Relaxed structures from a DFT study of one Cs atom on free-standing monolayer h-BN with a six-atom hole (one ring) whose 6 rim atoms each carry one H

They can include metastable forms and reference structures, such as a clean host or a free molecule. Learned potentials proposed many of the starting structures, and made any amorphous part.

A slab (B33CsH6N33, net moment 1 μB), relaxed in r2SCAN+rVV10:
73
Lattice="14.9964 0 0 -7.4982 12.9873 0 0 0 14" pbc="T T F"
H 5.817 12.018 5.308
N 4.953 11.52 5.434
N 11.254 0.735 5.507
B 10 1.457 5.541
B 6.26 7.935 5.542
N 3.756 9.381 5.537
N 6.262 9.381 5.508
B 5.002 10.096 5.475
N 2.502 11.552 5.537
B 3.745 12.273 5.475
N 3.767 0.737 5.628
N 6.264 0.732 5.608
N 8.757 0.732 5.561
H 1.506 0.871 5.62
H 13.516 0.867 5.559
B 2.542 1.47 5.629
B 5.019 1.456 5.62
B 7.51 1.454 5.588
B 12.481 1.471 5.551
H 0.017 1.956 5.617
N 2.52 2.896 5.626
N 5.015 2.897 5.615
N 7.511 2.896 5.587
N 10.007 2.897 5.562
N 12.503 2.896 5.567
N 0.013 2.96 5.611
B -1.237 3.627 5.592
B 1.265 3.627 5.619
B 3.768 3.621 5.618
B 6.263 3.618 5.598
B 8.758 3.618 5.577
B 11.254 3.622 5.567
N -1.24 5.068 5.598
N 1.266 5.068 5.614
N 3.765 5.062 5.607
N 6.262 5.059 5.587
N 8.76 5.059 5.578
N 11.258 5.061 5.578
B -2.488 5.785 5.591
B 0.013 5.785 5.608
B 2.514 5.783 5.607
B 5.012 5.779 5.587
B 7.511 5.778 5.577
B 10.01 5.781 5.579
N -2.486 7.225 5.596
N 0.013 7.227 5.605
N 2.512 7.224 5.593
N 5.011 7.221 5.561
N 7.511 7.221 5.563
N 10.011 7.222 5.58
B -3.734 7.943 5.592
B -1.236 7.946 5.603
B 1.261 7.946 5.596
B 3.759 7.94 5.566
B 8.762 7.938 5.568
N -3.731 9.382 5.6
N -1.235 9.388 5.606
N 1.261 9.388 5.585
N 8.758 9.383 5.57
B -4.977 10.105 5.597
B -2.484 10.109 5.61
B 0.012 10.109 5.596
B 2.507 10.107 5.554
B 7.512 10.076 5.554
H 7.508 11.275 5.562
N -4.93 11.521 5.619
N -2.477 11.553 5.617
N 0.013 11.553 5.594
H -5.798 12.027 5.626
B -3.727 12.272 5.623
B -1.234 12.275 5.608
B 1.256 12.276 5.566
Cs 5.906 12.067 8.692

A slab (B33CsH6N33, net moment 1 μB), relaxed in r2SCAN+rVV10:
73
Lattice="14.9964 0 0 -7.4982 12.9873 0 0 0 14" pbc="T T F"
H 0 1.955 5.515
H -5.806 12.01 5.512
H 5.804 12.01 5.504
N -0.001 2.954 5.621
N -4.941 11.511 5.617
N 4.939 11.511 5.613
N 3.753 0.726 5.67
N 6.25 0.723 5.703
N 8.744 0.723 5.701
N 11.242 0.726 5.664
H 1.489 0.861 5.689
H 13.505 0.861 5.68
B 5.006 1.446 5.688
B 7.497 1.445 5.703
B 9.989 1.446 5.683
B 2.529 1.461 5.688
B 12.465 1.461 5.681
N 2.505 2.888 5.671
N 5.001 2.888 5.693
N 7.497 2.887 5.698
N 9.994 2.888 5.688
N 12.49 2.888 5.665
B -1.254 3.621 5.663
B 1.252 3.621 5.666
B 3.755 3.613 5.688
B 6.25 3.609 5.698
B 8.745 3.609 5.696
B 11.24 3.613 5.684
N -1.254 5.06 5.714
N 1.252 5.06 5.716
N 3.75 5.053 5.704
N 6.248 5.05 5.698
N 8.746 5.05 5.696
N 11.244 5.053 5.701
B -2.502 5.776 5.72
B -0.001 5.777 5.728
B 2.5 5.776 5.722
B 4.999 5.772 5.703
B 7.497 5.77 5.696
B 9.995 5.772 5.701
N -2.5 7.216 5.735
N -0.001 7.218 5.747
N 2.498 7.216 5.736
N 4.997 7.212 5.701
N 7.497 7.212 5.688
N 9.997 7.212 5.7
B -3.748 7.933 5.719
B -1.25 7.937 5.746
B 1.248 7.937 5.746
B 3.746 7.933 5.719
B 6.246 7.929 5.683
B 8.748 7.929 5.682
N -3.744 9.372 5.712
N -1.249 9.379 5.747
N 1.247 9.379 5.747
N 3.742 9.372 5.712
N 6.249 9.374 5.663
N 8.745 9.374 5.663
B -4.99 10.092 5.661
B -2.497 10.099 5.727
B -0.001 10.101 5.746
B 2.495 10.099 5.726
B 4.988 10.092 5.659
B 7.497 10.065 5.679
H 7.497 11.267 5.678
N -2.491 11.543 5.715
N -0.001 11.544 5.736
N 2.489 11.543 5.712
B -3.737 12.262 5.664
B -1.247 12.266 5.721
B 1.245 12.266 5.72
B 3.735 12.262 5.659
Cs 7.478 12.978 8.496

A slab (B33CsH6N33, net moment 1 μB), relaxed in r2SCAN+rVV10:
73
Lattice="14.9964 0 0 -7.4982 12.9873 0 0 0 14" pbc="T T F"
Cs 0.039 0.025 5.496
N -0.005 7.223 8.246
B -1.254 7.943 8.246
B 1.244 7.942 8.246
N -1.253 9.384 8.244
N 1.243 9.384 8.244
B -0.005 10.106 8.246
N 3.749 0.732 8.344
N 6.246 0.728 8.296
N 8.74 0.728 8.293
N 11.238 0.732 8.334
H 1.485 0.866 8.34
H 13.501 0.866 8.324
B 7.493 1.45 8.293
B 2.526 1.467 8.333
B 5.002 1.452 8.318
B 9.985 1.452 8.312
B 12.461 1.466 8.322
N 2.501 2.893 8.345
N 4.997 2.893 8.311
N 7.493 2.893 8.297
N 9.99 2.893 8.306
N 12.486 2.893 8.337
B -1.258 3.626 8.343
B 1.248 3.626 8.347
B 3.751 3.618 8.319
B 6.246 3.614 8.299
B 8.741 3.614 8.297
B 11.236 3.618 8.313
N -1.258 5.065 8.286
N 1.248 5.065 8.289
N 3.746 5.058 8.297
N 6.244 5.055 8.297
N 8.742 5.055 8.295
N 11.24 5.058 8.293
B -2.506 5.781 8.275
B -0.005 5.782 8.271
B 2.496 5.781 8.278
B 4.995 5.777 8.293
B 7.493 5.775 8.296
B 9.991 5.777 8.291
N -2.504 7.221 8.256
N 2.494 7.221 8.258
N 4.993 7.218 8.293
N 7.493 7.217 8.303
N 9.993 7.218 8.292
B -3.752 7.939 8.273
B 3.742 7.939 8.274
B 6.242 7.934 8.31
B 8.744 7.934 8.31
N -3.748 9.378 8.282
N 3.738 9.377 8.282
N 6.245 9.379 8.332
N 8.741 9.379 8.334
B -4.994 10.097 8.339
B -2.501 10.104 8.267
B 2.491 10.104 8.266
B 4.984 10.097 8.336
B 7.493 10.071 8.319
H 7.493 11.272 8.322
N -2.495 11.548 8.285
N -0.005 11.549 8.257
N 2.485 11.548 8.282
B -3.741 12.267 8.344
B -1.251 12.271 8.276
B 1.241 12.271 8.274
B 3.731 12.267 8.336
N -0.005 2.959 8.396
N -4.945 11.516 8.391
N 4.935 11.516 8.384
H -0.005 1.961 8.504
H -5.81 12.015 8.499
H 5.8 12.015 8.484
